Relaxed structures from a DFT study of these cases:
- MoCl5 adsorbed on a full inhibitor layer of (dimethylamino)dimethyl(octyl)silane (bound by SiMe2(nOct)(NMe2) → SiC11H26N* + CH3*; 1.3 per nm²) on bare W(110)
- MoCl5 adsorbed on a full inhibitor layer of (dimethylamino)dimethyl(octyl)silane (bound by SiMe2(nOct)(NMe2) → SiC11H26N* + CH3*; 1.3 per nm²), less one molecule per cell, on bare W(110)
- the reaction MoCl5 → MoCl4* + Cl* at a full inhibitor layer of (dimethylamino)dimethyl(octyl)silane (bound by SiMe2(nOct)(NMe2) → SiC11H26N* + CH3*; 1.3 per nm²), less one molecule per cell, on bare W(110)

They can include metastable forms and reference structures, such as a clean host or a free molecule. Learned potentials proposed many of the starting structures, and made any amorphous part.

A slab (C24Cl5H58MoN2Si2W84, net moment 2 μB), relaxed in r2SCAN+rVV10 with the first 42 atoms held:
176
Lattice="12.9382 0 0 -5.9863 11.47 0 0 0 30" pbc="T T F"
W 3.862 0.273 6
W 11.586 0.819 6
W 6.373 1.365 6
W 1.159 1.912 6
W 8.883 2.458 6
W 3.669 3.004 6
W -1.545 3.55 6
W 6.179 4.096 6
W 0.965 4.643 6
W 8.69 5.189 6
W 3.476 5.735 6
W -1.738 6.281 6
W 5.986 6.827 6
W 0.772 7.374 6
W 8.497 7.92 6
W 3.283 8.466 6
W -1.931 9.012 6
W 5.793 9.558 6
W 0.579 10.104 6
W -4.635 10.651 6
W 3.09 11.197 6
W 0 0 8.235
W 7.724 0.546 8.235
W 2.51 1.092 8.235
W 10.235 1.639 8.235
W 5.021 2.185 8.235
W -0.193 2.731 8.235
W 7.531 3.277 8.235
W 2.317 3.823 8.235
W 10.042 4.37 8.235
W 4.828 4.916 8.235
W -0.386 5.462 8.235
W 7.338 6.008 8.235
W 2.124 6.554 8.235
W -3.09 7.101 8.235
W 4.635 7.647 8.235
W -0.579 8.193 8.235
W 7.145 8.739 8.235
W 1.931 9.285 8.235
W -3.283 9.832 8.235
W 4.441 10.378 8.235
W -0.772 10.924 8.235
W 3.863 0.278 10.477
W 11.585 0.824 10.479
W 6.386 1.355 10.467
W 1.16 1.922 10.456
W 8.889 2.46 10.478
W 3.665 3.024 10.467
W -1.537 3.568 10.483
W 6.177 4.091 10.488
W 0.96 4.641 10.473
W 8.673 5.186 10.463
W 3.476 5.741 10.469
W -1.747 6.284 10.469
W 5.979 6.815 10.495
W 0.762 7.364 10.481
W 8.503 7.919 10.463
W 3.283 8.473 10.476
W -1.926 9.026 10.477
W 5.795 9.555 10.47
W 0.589 10.105 10.469
W -4.632 10.653 10.474
W 3.09 11.203 10.463
W 0.017 0.017 12.605
W 7.704 0.52 12.642
W 2.534 1.101 12.645
W 10.275 1.627 12.622
W 5.018 2.235 12.622
W 2.376 3.833 12.59
W 7.386 6.014 12.623
W 2.162 6.575 12.617
W -3.088 7.121 12.605
W 4.617 7.642 12.633
W -0.587 8.223 12.627
W 1.905 9.281 12.627
W -3.316 9.83 12.648
W 4.462 10.39 12.646
W -0.146 2.724 12.704
W 7.585 3.269 12.663
W 10.086 4.354 12.661
W -0.378 5.49 12.737
W 7.126 8.768 12.657
W -0.79 10.96 12.682
W 4.873 4.929 12.836
C 5.359 8.941 14.335
C -2.538 11.13 14.321
H 3.005 0.626 14.702
H 0.34 2.127 14.658
H 8.254 3.34 14.731
H 4.892 9.921 14.669
H -1.483 11.16 14.724
H 7.207 0.74 14.815
Si -1.37 4.158 14.843
H 7.455 5.5 14.821
H 6.383 8.999 14.784
Si 5.66 3.134 14.901
N -0.246 5.65 14.942
H 4.818 8.188 14.943
H -3.006 10.352 14.954
H 8.896 1.214 15.128
N 5.39 4.964 15.061
H -0.303 7.759 15.138
H 1.564 4.609 15.166
H -1.896 6.952 15.232
H 1.699 6.381 15.258
C -0.305 2.669 15.413
C 7.484 2.828 15.38
H 6.372 6.806 15.412
H 6.961 11.35 15.399
C 7.868 1.355 15.491
C 1.08 5.51 15.538
C 6.577 5.74 15.457
C -0.847 6.868 15.506
H 10.955 1.3 15.581
H 3.445 4.711 15.841
H 4.031 6.378 15.849
Cl -4.114 8.242 15.913
C 4.316 5.335 16.005
H 0.469 3.072 16.078
H 9.668 5.208 16.137
H 1.207 10.237 16.131
C 11.855 1.575 16.15
H 3.592 2.504 16.174
H 4.832 1.269 16.332
C 4.665 2.348 16.3
H 7.654 3.352 16.33
C 10.393 4.408 16.299
H 2.941 10.451 16.313
C 12.684 0.318 16.384
H 9.85 3.486 16.501
H 6.893 5.514 16.483
H 1.027 5.486 16.634
H -0.765 6.881 16.598
H 0.703 0.59 16.849
H 5.073 10.413 16.771
C 1.974 10.666 16.79
C 7.755 0.703 16.865
H 4.659 5.214 17.038
H 11.51 1.973 17.108
H -1.955 4.655 17.188
Cl -1.49 9.703 17.226
H 6.777 0.91 17.309
H 4.967 2.752 17.271
H 6.641 9.851 17.312
C 6.004 10.74 17.25
H 1.208 8.106 17.405
H 8.503 1.155 17.531
H 2.96 8.193 17.6
Mo -3.352 8.425 18.101
C 2.003 8.474 18.067
C 1.898 9.99 18.149
H 0.942 10.248 18.618
H 10.81 0.426 18.653
C 5.683 11.214 18.667
H 1.074 5.89 18.805
H 2.845 5.942 18.848
Cl 7.726 7.101 18.754
H 2.687 10.382 18.802
Cl -1.905 6.955 19.047
H 12.516 0.324 19.056
H 4.609 9.422 19.207
C 1.936 6.281 19.354
C 1.883 7.8 19.426
Cl -3.941 10.192 19.366
C 5.402 10.059 19.619
H 6.291 9.424 19.675
H 0.94 8.11 19.889
H 2.683 8.167 20.077
H 1.92 5.828 20.346
C 5.021 10.516 21.02
H 4.072 11.065 20.985
H 5.772 11.232 21.374
H 4.164 8.639 21.695
C 4.921 9.362 22.008
H 5.872 8.829 22.074
H 4.656 9.707 23.008

A slab (C24Cl5H58MoN2Si2W84, net moment 0.9 μB), relaxed in r2SCAN+rVV10 with the first 42 atoms held:
176
Lattice="12.9382 0 0 -5.9863 11.47 0 0 0 30" pbc="T T F"
W 3.862 0.273 6
W 11.586 0.819 6
W 6.373 1.365 6
W 1.159 1.912 6
W 8.883 2.458 6
W 3.669 3.004 6
W -1.545 3.55 6
W 6.179 4.096 6
W 0.965 4.643 6
W 8.69 5.189 6
W 3.476 5.735 6
W -1.738 6.281 6
W 5.986 6.827 6
W 0.772 7.374 6
W 8.497 7.92 6
W 3.283 8.466 6
W -1.931 9.012 6
W 5.793 9.558 6
W 0.579 10.104 6
W -4.635 10.651 6
W 3.09 11.197 6
W 0 0 8.235
W 7.724 0.546 8.235
W 2.51 1.092 8.235
W 10.235 1.639 8.235
W 5.021 2.185 8.235
W -0.193 2.731 8.235
W 7.531 3.277 8.235
W 2.317 3.823 8.235
W 10.042 4.37 8.235
W 4.828 4.916 8.235
W -0.386 5.462 8.235
W 7.338 6.008 8.235
W 2.124 6.554 8.235
W -3.09 7.101 8.235
W 4.635 7.647 8.235
W -0.579 8.193 8.235
W 7.145 8.739 8.235
W 1.931 9.285 8.235
W -3.283 9.832 8.235
W 4.441 10.378 8.235
W -0.772 10.924 8.235
W -1.546 3.561 10.448
W 3.87 0.276 10.47
W 11.594 0.795 10.466
W 6.386 1.351 10.459
W 1.153 1.925 10.47
W 8.851 2.461 10.452
W 3.676 3.022 10.492
W 6.166 4.092 10.488
W 0.969 4.631 10.463
W 8.696 5.193 10.47
W 3.466 5.732 10.493
W -1.732 6.294 10.493
W 5.971 6.811 10.486
W 0.766 7.369 10.473
W 8.498 7.916 10.469
W 3.287 8.479 10.468
W -1.926 9.004 10.487
W 5.797 9.553 10.473
W 0.582 10.106 10.491
W -4.627 10.654 10.452
W 3.098 11.21 10.472
W 2.56 1.091 12.617
W 10.192 1.655 12.57
W -0.205 2.72 12.623
W 7.518 3.309 12.629
W 10.051 4.392 12.638
W -0.396 5.419 12.624
W 7.306 6.02 12.608
W 2.139 6.571 12.616
W 4.636 7.607 12.62
W 7.174 8.803 12.609
W 1.944 9.283 12.577
W -3.301 9.806 12.62
W -0.804 10.945 12.635
W 5.032 2.231 12.662
W 2.309 3.841 12.717
W -3.082 7.126 12.725
W 6.937 11.45 12.655
W 7.676 0.533 12.763
W -0.533 8.17 12.809
W 4.429 10.388 12.756
W 4.828 4.863 12.858
C 6.398 7.539 14.263
C -2.583 11.118 14.259
H 2.867 0.59 14.598
H 1.381 3.953 14.606
H 5.344 7.512 14.645
H 6.874 6.634 14.702
Cl -0.419 1.277 14.818
Cl 9.271 3.338 14.81
Si -1.376 6.53 14.792
H 9.046 7.387 14.779
H 6.855 8.401 14.812
H -3.15 10.309 14.787
H -1.601 11.207 14.766
Mo 9.911 0.82 14.937
Si 3.984 3.164 14.86
H 1.444 6.901 15.067
N -0.346 8.022 15.144
N 4.925 4.751 15.198
Cl 4.332 9.95 15.222
Cl 7.559 0.487 15.262
C 2.185 3.607 15.309
H 6.615 3.49 15.417
C -3.136 6.902 15.434
H -0.96 4.193 15.534
H 3.41 6.185 15.549
H 1.656 8.623 15.48
C 1.017 7.744 15.622
H 6.954 5.192 15.719
H 1.729 2.738 15.785
C 6.209 4.404 15.846
H 9.368 5.968 15.79
H -1.918 9.272 15.783
H 2.235 4.415 16.04
C -0.744 5.173 15.969
H 0.342 5.251 15.989
C -0.893 9.043 16.044
H -0.29 9.954 15.979
C 4.269 5.752 16.057
H 4.968 6.555 16.302
H -3.045 7.596 16.275
H 2.524 1.024 16.435
H 5.413 1.823 16.463
C 4.386 2.192 16.485
H 1.009 7.485 16.691
H 6.066 4.255 16.921
H 3.924 0.13 16.96
C 3.439 1.111 17.028
H 3.956 5.306 17.01
H -0.869 8.689 17.083
H 4.385 3.021 17.207
H 6.594 9.031 17.191
Cl 10.295 1.381 17.275
H -4.498 10.693 17.306
H -2.326 4.92 17.427
C -1.264 5.184 17.412
H -0.47 3.217 17.691
H 5.525 10.277 17.803
H -1.178 6.181 17.864
H 0.446 0.445 18.006
C 6.165 9.445 18.114
C -0.49 4.163 18.244
H 4.493 8.061 18.175
H 0.554 4.492 18.343
C -4.861 11.092 18.264
C 3.013 1.348 18.475
H 2.354 2.226 18.506
C 5.322 8.386 18.809
C 7.29 9.999 18.976
C 2.297 0.146 19.088
H 3.892 1.597 19.079
H 5.915 7.503 19.068
H -2.964 10.804 19.232
H 7.969 9.19 19.277
H 10.806 3.606 19.497
C -1.085 3.902 19.62
H 4.891 8.778 19.734
H -0.352 1.894 19.753
H 6.869 10.405 19.904
H 1.938 0.414 20.088
H -1.083 4.824 20.215
C -0.345 2.801 20.369
H 0.71 3.084 20.491
H 10.944 2.196 21.604
C -0.943 2.484 21.732
H -0.198 0.474 21.842
H -0.948 3.389 22.352
C -0.205 1.373 22.468
H 0.845 1.662 22.596
H 11.082 0.729 23.715
C 12.121 1.05 23.824
H 12.665 0.253 24.334
H -0.812 1.927 24.475

A slab (C24Cl5H58MoN2Si2W84, net moment 0.9 μB), relaxed in r2SCAN+rVV10 with the first 42 atoms held:
176
Lattice="12.9382 0 0 -5.9863 11.47 0 0 0 30" pbc="T T F"
W 3.862 0.273 6
W 11.586 0.819 6
W 6.373 1.365 6
W 1.159 1.912 6
W 8.883 2.458 6
W 3.669 3.004 6
W -1.545 3.55 6
W 6.179 4.096 6
W 0.965 4.643 6
W 8.69 5.189 6
W 3.476 5.735 6
W -1.738 6.281 6
W 5.986 6.827 6
W 0.772 7.374 6
W 8.497 7.92 6
W 3.283 8.466 6
W -1.931 9.012 6
W 5.793 9.558 6
W 0.579 10.104 6
W -4.635 10.651 6
W 3.09 11.197 6
W 0 0 8.235
W 7.724 0.546 8.235
W 2.51 1.092 8.235
W 10.235 1.639 8.235
W 5.021 2.185 8.235
W -0.193 2.731 8.235
W 7.531 3.277 8.235
W 2.317 3.823 8.235
W 10.042 4.37 8.235
W 4.828 4.916 8.235
W -0.386 5.462 8.235
W 7.338 6.008 8.235
W 2.124 6.554 8.235
W -3.09 7.101 8.235
W 4.635 7.647 8.235
W -0.579 8.193 8.235
W 7.145 8.739 8.235
W 1.931 9.285 8.235
W -3.283 9.832 8.235
W 4.441 10.378 8.235
W -0.772 10.924 8.235
W -1.546 3.562 10.449
W -4.627 10.653 10.449
W 3.871 0.277 10.471
W 11.596 0.794 10.462
W 6.386 1.354 10.465
W 1.155 1.926 10.468
W 8.85 2.461 10.456
W 3.679 3.022 10.493
W 6.165 4.093 10.487
W 0.97 4.631 10.461
W 8.696 5.19 10.472
W 3.466 5.733 10.494
W -1.734 6.293 10.493
W 5.971 6.811 10.484
W 0.766 7.368 10.473
W 8.497 7.915 10.468
W 3.286 8.48 10.468
W -1.926 9.004 10.485
W 5.795 9.552 10.473
W 0.581 10.106 10.492
W 3.096 11.209 10.472
W 2.558 1.088 12.613
W 10.205 1.646 12.564
W -0.205 2.726 12.626
W 7.525 3.309 12.644
W 10.05 4.39 12.644
W -0.399 5.419 12.623
W 7.303 6.021 12.609
W 2.138 6.571 12.616
W 4.636 7.612 12.621
W 7.172 8.803 12.606
W 1.945 9.285 12.578
W -3.307 9.803 12.615
W -0.807 10.947 12.637
W 6.939 11.451 12.645
W 5.036 2.233 12.668
W 2.31 3.84 12.715
W -3.086 7.128 12.722
W 7.677 0.532 12.767
W -0.535 8.17 12.808
W 4.428 10.381 12.759
W 4.826 4.869 12.857
C 6.4 7.536 14.258
C -2.618 11.11 14.271
H 2.821 0.561 14.635
H 1.373 3.878 14.572
H 5.348 7.5 14.644
H 6.879 6.62 14.678
Cl -0.446 1.306 14.794
Cl 9.156 3.381 14.802
Si -1.386 6.515 14.791
H 9.042 7.411 14.783
H 6.86 8.386 14.821
H -3.174 10.273 14.767
H -1.623 11.171 14.757
Mo 9.883 0.87 14.943
Si 4.007 3.221 14.863
H 1.411 6.85 15.053
N -0.349 8.007 15.133
N 4.878 4.819 15.231
Cl 7.549 0.464 15.271
C 2.183 3.557 15.286
Cl 4.418 10.028 15.252
C -3.144 6.91 15.43
H 6.64 3.675 15.471
H 3.287 6.18 15.502
H 1.669 8.572 15.451
C 1.011 7.708 15.606
H 1.765 2.652 15.728
H -1.235 4.229 15.726
H 9.35 5.98 15.787
H -1.911 9.264 15.776
C 6.136 4.515 15.942
H 0.277 5.07 15.884
H 6.815 5.37 15.939
H -0.281 9.949 15.948
H 2.162 4.349 16.036
C -0.797 5.188 16.017
C 4.151 5.808 16.046
C -0.882 9.039 16.029
H 4.066 1.095 16.073
C 4.449 2.077 16.344
H 4.8 6.654 16.283
H -3.032 7.599 16.273
H 5.531 1.947 16.415
H -4.421 9.932 16.511
H 1.007 7.458 16.675
H 1.73 0.909 16.924
H 6.989 10.687 16.92
H 5.93 4.265 16.987
H 3.833 5.371 17.001
H -0.849 8.698 17.071
Cl 10.311 1.494 17.248
H 7.43 7.67 17.152
C -4.974 10.409 17.335
H -2.242 10.995 17.427
C -1.084 5.44 17.502
H 2.822 2.778 17.616
H 5.95 8.527 17.589
C 3.858 2.441 17.714
H -2.161 5.382 17.693
C 1.738 0.212 17.769
H -0.77 6.448 17.804
H -0.674 3.409 18.021
C 6.921 8.194 17.966
H 4.404 3.28 18.156
H 0.717 4.474 18.175
C -2.812 11.467 18.237
C -0.365 4.402 18.361
C 7.746 9.384 18.442
H 1.16 0.702 18.562
C 3.89 1.269 18.705
H 6.746 7.472 18.766
H -4.231 9.028 18.828
H 4.931 1.022 18.939
H -2.795 10.751 19.064
H 7.239 9.873 19.282
H -0.694 1.827 19.519
H 3.432 1.606 19.642
C -0.622 4.557 19.854
H -1.703 4.537 20.039
H -0.272 5.545 20.175
H 1.106 3.392 20.411
C -0.618 2.107 20.574
C 0.049 3.474 20.7
H 11.287 2.183 20.933
H 1.118 0.888 20.953
H 12.531 0.045 21.119
C 0.096 0.993 21.336
H 0.043 3.787 21.748
C 0.14 1.201 22.846
H 0.734 2.075 23.117
H 12.072 1.348 23.246
H 0.577 0.339 23.352

A slab (C24H58N2Si2W84), relaxed in r2SCAN+rVV10 with the first 42 atoms held:
170
Lattice="12.9382 0 0 -5.9863 11.47 0 0 0 27.5" pbc="T T F"
W 3.862 0.273 6
W 11.586 0.819 6
W 6.373 1.365 6
W 1.159 1.912 6
W 8.883 2.458 6
W 3.669 3.004 6
W -1.545 3.55 6
W 6.179 4.096 6
W 0.965 4.643 6
W 8.69 5.189 6
W 3.476 5.735 6
W -1.738 6.281 6
W 5.986 6.827 6
W 0.772 7.374 6
W 8.497 7.92 6
W 3.283 8.466 6
W -1.931 9.012 6
W 5.793 9.558 6
W 0.579 10.104 6
W -4.635 10.651 6
W 3.09 11.197 6
W 0 0 8.235
W 7.724 0.546 8.235
W 2.51 1.092 8.235
W 10.235 1.639 8.235
W 5.021 2.185 8.235
W -0.193 2.731 8.235
W 7.531 3.277 8.235
W 2.317 3.823 8.235
W 10.042 4.37 8.235
W 4.828 4.916 8.235
W -0.386 5.462 8.235
W 7.338 6.008 8.235
W 2.124 6.554 8.235
W -3.09 7.101 8.235
W 4.635 7.647 8.235
W -0.579 8.193 8.235
W 7.145 8.739 8.235
W 1.931 9.285 8.235
W -3.283 9.832 8.235
W 4.441 10.378 8.235
W -0.772 10.924 8.235
W 3.87 0.279 10.476
W 11.582 0.816 10.466
W 6.386 1.349 10.456
W 1.159 1.925 10.458
W 8.876 2.461 10.473
W 3.675 3.019 10.493
W -1.551 3.548 10.466
W 6.175 4.095 10.49
W 0.978 4.638 10.451
W 8.696 5.189 10.471
W 3.475 5.736 10.498
W -1.73 6.296 10.488
W 5.975 6.811 10.485
W 0.769 7.371 10.481
W 8.493 7.913 10.465
W 3.277 8.471 10.459
W -1.927 9.006 10.484
W 5.792 9.553 10.466
W 0.572 10.091 10.483
W -4.631 10.663 10.455
W 3.094 11.202 10.475
W 7.683 0.575 12.638
W 2.519 1.087 12.64
W 10.218 1.641 12.644
W -0.227 2.707 12.591
W 7.532 3.303 12.64
W 10.035 4.359 12.624
W -0.388 5.428 12.616
W 7.318 6.008 12.632
W 2.148 6.578 12.621
W 4.64 7.646 12.639
W 7.161 8.796 12.614
W 1.96 9.307 12.604
W -3.3 9.805 12.61
W 4.435 10.405 12.635
W 6.92 11.465 12.615
W 5.042 2.216 12.68
W 2.306 3.848 12.691
W -3.079 7.123 12.704
W -0.785 10.947 12.655
W -0.52 8.161 12.809
W 4.838 4.874 12.852
C 6.387 7.575 14.299
C -2.612 11.086 14.278
H 1.419 3.884 14.587
H 2.817 0.526 14.653
H 6.831 6.634 14.699
H 5.321 7.57 14.664
H -1.601 11.169 14.735
Si -1.414 6.474 14.779
H 9.041 7.439 14.811
H -3.141 10.241 14.784
Si 4.023 3.175 14.854
H 6.86 8.398 14.88
H 1.378 6.703 15.052
N -0.331 7.935 15.139
N 4.932 4.758 15.221
C 2.203 3.532 15.312
H 6.737 3.647 15.347
C -3.156 6.914 15.446
H 1.707 8.408 15.46
H 3.355 6.115 15.562
C 1.012 7.574 15.611
H 1.764 2.617 15.715
H -1.485 4.228 15.739
H 9.316 5.988 15.788
H -1.844 9.25 15.775
C 6.217 4.446 15.881
H 0.127 4.857 15.858
H 6.871 5.319 15.905
H -0.196 9.888 15.913
C -0.918 5.12 16.028
C -0.821 8.994 16.023
H 4.085 1.056 16.069
H 2.181 4.305 16.084
C 4.234 5.734 16.075
C 4.491 2.03 16.333
H 4.892 6.575 16.304
H -3.009 7.581 16.302
H 5.575 1.882 16.365
H -4.318 9.868 16.555
H 0.994 7.312 16.679
H 1.82 0.864 16.93
H 6.046 4.132 16.917
H 7.089 10.64 16.893
H 3.942 5.281 17.031
H -0.788 8.671 17.072
H 7.467 7.634 17.212
C -4.891 10.366 17.351
H -2.163 10.952 17.438
C -1.123 5.406 17.52
H 2.908 2.746 17.638
H 5.993 8.515 17.613
C 3.941 2.396 17.718
C 1.822 0.171 17.778
H -2.192 5.462 17.752
H -0.701 6.379 17.801
H -0.864 3.346 18.046
C 6.956 8.18 18.01
H 4.503 3.23 18.15
H 0.604 4.294 18.151
C -2.73 11.424 18.249
C -0.473 4.316 18.37
C 7.791 9.367 18.474
H 1.247 0.668 18.571
C 3.975 1.226 18.712
H 6.76 7.477 18.822
H 5.017 0.975 18.94
H -4.198 9.005 18.881
H -2.715 10.707 19.076
H 7.281 9.88 19.298
H -0.666 1.751 19.555
H 3.525 1.563 19.653
C -0.669 4.498 19.87
H -1.742 4.499 20.1
H -0.294 5.487 20.156
H 1.083 3.367 20.417
C -0.607 2.047 20.607
C 0.027 3.431 20.715
H 1.155 0.873 20.993
H 11.295 2.103 20.966
H 6.604 11.467 21.182
C 0.134 0.959 21.382
H 0.024 3.75 21.761
C 0.181 1.192 22.887
H 0.759 2.081 23.142
H 12.112 1.324 23.292
H 0.638 0.346 23.403

A slab (C12Cl5H29MoNSiW84, net moment 0.9 μB), relaxed in r2SCAN+rVV10 with the first 42 atoms held:
133
Lattice="12.9382 0 0 -5.9863 11.47 0 0 0 25" pbc="T T F"
W 3.862 0.273 6
W 11.586 0.819 6
W 6.373 1.365 6
W 1.159 1.912 6
W 8.883 2.458 6
W 3.669 3.004 6
W -1.545 3.55 6
W 6.179 4.096 6
W 0.965 4.643 6
W 8.69 5.189 6
W 3.476 5.735 6
W -1.738 6.281 6
W 5.986 6.827 6
W 0.772 7.374 6
W 8.497 7.92 6
W 3.283 8.466 6
W -1.931 9.012 6
W 5.793 9.558 6
W 0.579 10.104 6
W -4.635 10.651 6
W 3.09 11.197 6
W 0 0 8.235
W 7.724 0.546 8.235
W 2.51 1.092 8.235
W 10.235 1.639 8.235
W 5.021 2.185 8.235
W -0.193 2.731 8.235
W 7.531 3.277 8.235
W 2.317 3.823 8.235
W 10.042 4.37 8.235
W 4.828 4.916 8.235
W -0.386 5.462 8.235
W 7.338 6.008 8.235
W 2.124 6.554 8.235
W -3.09 7.101 8.235
W 4.635 7.647 8.235
W -0.579 8.193 8.235
W 7.145 8.739 8.235
W 1.931 9.285 8.235
W -3.283 9.832 8.235
W 4.441 10.378 8.235
W -0.772 10.924 8.235
W 3.865 0.29 10.486
W 11.584 0.826 10.457
W 6.375 1.368 10.476
W 1.15 1.908 10.467
W 8.883 2.451 10.486
W 3.657 3.01 10.455
W -1.536 3.566 10.49
W 6.17 4.071 10.487
W 0.961 4.647 10.468
W 8.667 5.17 10.469
W 3.478 5.744 10.464
W -1.75 6.273 10.48
W 5.988 6.816 10.474
W 0.763 7.369 10.488
W 8.501 7.917 10.47
W 3.28 8.46 10.466
W -1.921 9.021 10.469
W 5.801 9.553 10.477
W 0.59 10.116 10.478
W -4.631 10.648 10.477
W 3.111 11.182 10.455
W 2.484 1.116 12.63
W 10.295 1.642 12.622
W -0.175 2.756 12.623
W 2.296 3.845 12.572
W 4.824 4.937 12.617
W 7.354 5.982 12.615
W 2.145 6.575 12.61
W -3.116 7.123 12.616
W 4.642 7.642 12.643
W -0.595 8.23 12.601
W 7.116 8.675 12.634
W -3.334 9.821 12.638
W 4.499 10.37 12.599
W 6.96 11.432 12.646
W 7.773 0.539 12.656
W 4.967 2.207 12.735
W 10.091 4.373 12.696
W 1.917 9.251 12.66
W -0.787 10.967 12.722
W 7.549 3.223 12.785
W -0.382 5.499 12.8
C -4.246 11.292 14.33
H -3.799 10.332 14.713
H -5.301 11.24 14.713
Cl 2.236 10.624 14.761
H 2.228 0.61 14.941
Mo 6.496 1.149 14.895
H 10.632 1.499 15.049
N -0.278 5.781 15.009
Cl 4.526 2.524 15.15
Si -1.733 4.588 15.068
H -1.58 7.463 15.127
H -0.127 2.678 15.212
Cl 7.681 3.286 15.193
H 0.168 7.839 15.157
Cl -0.955 10.681 15.156
H 1.286 4.391 15.387
H 4.886 10.704 15.35
H 4.801 5.67 15.526
H 1.759 6.098 15.465
C -0.606 7.134 15.499
H 4.836 8.26 15.465
C 0.962 5.38 15.704
C -0.981 3.022 15.834
C 11.03 1.829 16.037
H 9.541 6.189 16.103
H 6.824 6.979 16.177
H -0.159 0.609 16.277
H 6.843 9.541 16.273
C 10.106 5.311 16.422
C 5.089 10.779 16.431
C 5.136 8.258 16.53
H 10.142 2.096 16.62
C 5.118 5.729 16.577
H -0.628 7.168 16.594
C 11.758 0.643 16.674
H 9.388 4.556 16.741
H -0.53 3.288 16.8
H 5.686 4.825 16.799
H 0.811 5.386 16.791
C 5.929 6.992 16.814
C 5.891 9.549 16.824
H 4.109 10.765 16.921
H 4.199 8.245 17.1
H 4.211 5.72 17.19
Cl 6.909 0.943 17.259
H -2.222 5.576 17.291
H 11.869 0.826 17.749
H 6.289 7.013 17.849
H 6.155 9.588 17.888

A slab (C12Cl5H29MoNSiW84, net moment 0.5 μB), relaxed in r2SCAN+rVV10 with the first 42 atoms held:
133
Lattice="12.9382 0 0 -5.9863 11.47 0 0 0 25" pbc="T T F"
W 3.862 0.273 6
W 11.586 0.819 6
W 6.373 1.365 6
W 1.159 1.912 6
W 8.883 2.458 6
W 3.669 3.004 6
W -1.545 3.55 6
W 6.179 4.096 6
W 0.965 4.643 6
W 8.69 5.189 6
W 3.476 5.735 6
W -1.738 6.281 6
W 5.986 6.827 6
W 0.772 7.374 6
W 8.497 7.92 6
W 3.283 8.466 6
W -1.931 9.012 6
W 5.793 9.558 6
W 0.579 10.104 6
W -4.635 10.651 6
W 3.09 11.197 6
W 0 0 8.235
W 7.724 0.546 8.235
W 2.51 1.092 8.235
W 10.235 1.639 8.235
W 5.021 2.185 8.235
W -0.193 2.731 8.235
W 7.531 3.277 8.235
W 2.317 3.823 8.235
W 10.042 4.37 8.235
W 4.828 4.916 8.235
W -0.386 5.462 8.235
W 7.338 6.008 8.235
W 2.124 6.554 8.235
W -3.09 7.101 8.235
W 4.635 7.647 8.235
W -0.579 8.193 8.235
W 7.145 8.739 8.235
W 1.931 9.285 8.235
W -3.283 9.832 8.235
W 4.441 10.378 8.235
W -0.772 10.924 8.235
W 3.652 3.02 10.449
W 3.859 0.286 10.476
W 11.587 0.825 10.457
W 6.375 1.365 10.469
W 1.147 1.907 10.466
W 8.888 2.448 10.475
W -1.534 3.567 10.491
W 6.168 4.08 10.485
W 0.958 4.647 10.476
W 8.671 5.175 10.463
W 3.477 5.748 10.471
W -1.748 6.278 10.475
W 5.981 6.807 10.484
W 0.767 7.378 10.492
W 8.5 7.916 10.471
W 3.279 8.459 10.472
W -1.92 9.023 10.47
W 5.798 9.549 10.478
W 0.593 10.12 10.485
W -4.636 10.645 10.477
W 3.107 11.18 10.456
W 2.484 1.118 12.618
W 10.289 1.631 12.599
W 2.293 3.83 12.57
W 7.358 5.976 12.621
W 2.149 6.58 12.615
W -3.111 7.12 12.614
W -0.594 8.247 12.604
W 7.116 8.671 12.637
W -3.333 9.82 12.636
W 4.493 10.358 12.59
W 6.959 11.427 12.648
W 7.778 0.543 12.672
W 4.973 2.182 12.667
W -0.185 2.746 12.664
W 7.583 3.227 12.728
W 10.092 4.372 12.691
W 4.85 4.92 12.686
W 4.64 7.625 12.651
W 1.91 9.278 12.692
W -0.799 10.982 12.731
W -0.377 5.512 12.776
C -4.225 11.294 14.321
H -3.736 10.366 14.724
H 2.294 0.661 14.84
Mo 6.376 1.364 14.817
Cl 4.578 3.422 14.837
Cl 2.145 10.777 14.844
H -5.234 11.263 14.781
H -0.131 2.275 14.858
Si -1.569 4.417 14.995
N -0.234 5.734 14.989
Cl 7.721 3.375 15.131
H -1.677 7.284 15.198
H 0.027 7.82 15.177
Cl -1.013 10.848 15.159
H 1.421 4.443 15.308
H 11.875 0 15.357
H 1.786 6.179 15.425
H 10.286 1.752 15.495
C -0.667 7.038 15.529
C -0.749 2.815 15.625
H 4.913 9.386 15.63
C 1.039 5.403 15.653
H 4.19 6.975 15.86
C 11.158 1.817 16.171
H 9.683 5.839 16.218
C 11.723 0.418 16.364
H -0.013 3.041 16.407
C 10.289 4.961 16.447
H -0.645 7.041 16.624
H 9.612 4.161 16.739
H 0.907 5.373 16.741
C 5.132 9.474 16.706
H -0.224 0.476 16.83
H 5.643 6.803 16.818
H 6.208 9.267 16.801
C 4.569 7.008 16.893
H 3.797 11.146 16.955
H 10.758 2.2 17.116
C 4.851 10.911 17.135
Cl 6.421 1.375 17.227
H 3.984 4.942 17.274
H -2.005 5.185 17.304
H 3.277 8.646 17.413
C 4.348 8.409 17.454
C 3.899 5.929 17.733
H 2.838 6.15 17.875
H 5.008 11.027 18.213
H 4.622 8.426 18.516
H 4.353 5.87 18.724
